Relaxed point defects in Sr2PdZn (Amm2)

Each is one defect in a periodic cell, named by the atoms that it adds and removes. Nearby atoms may have rearranged, and its site needn't be the most stable one. Unless it was free, the lattice is the bulk crystal's, which may come from another functional.

One Sr vacancy (Pd12Sr23Zn12), relaxed in r2SCAN+rVV10:
47
Lattice="0 0 -11.5041 8.9053 6.7437 -5.752 0 -13.4873 23.0082" pbc="T T T"
Sr 6.789 4.555 -13.091
Pd 4.578 2.32 -12.239
Zn 6.714 2.285 -10.817
Sr 0.176 0.011 -10.216
Sr 6.567 2.211 -7.338
Pd 8.779 4.448 -6.485
Pd 0.024 0.011 -6.298
Pd 4.428 0.011 -6.298
Zn 6.642 4.48 -5.065
Zn 2.226 0.01 -5.024
Zn 6.675 0.011 -5.005
Sr 0.053 -2.176 -3.918
Sr 4.399 -2.176 -3.918
Sr 4.398 2.197 -3.918
Sr 6.78 0.011 -1.588
Sr 2.226 -4.503 -1.527
Zn 2.226 -1.291 -1.122
Zn 2.226 1.311 -1.121
Pd 4.578 -2.296 -0.733
Zn 6.715 -2.264 0.687
Sr 4.276 0.011 1.288
Sr 0.005 -4.437 1.609
Sr 4.447 -4.437 1.609
Sr 8.896 0.011 1.707
Sr 2.226 -6.732 4.171
Sr 6.568 -2.188 4.165
Sr 2.226 -2.21 4.256
Pd 8.779 -4.424 5.018
Pd 0.046 -9.001 5.178
Pd 0.046 -4.465 5.178
Pd 4.406 -4.465 5.178
Pd 8.889 0.011 5.196
Zn 6.644 -4.458 6.439
Zn 2.226 -8.979 6.519
Zn 2.226 -4.485 6.52
Sr 4.461 -6.732 7.46
Sr 6.79 -4.533 9.918
Sr 2.226 -8.965 9.977
Pd 4.469 -6.732 10.948
Zn 2.226 -6.733 12.243
Zn 6.682 -6.733 12.251
Sr 0.005 -9.029 13.113
Sr 4.447 -9.029 13.113
Sr 6.577 -6.733 15.669
Sr 2.226 -11.257 15.761
Pd 4.406 -9.001 16.682
Sr 0.054 -11.291 19.09
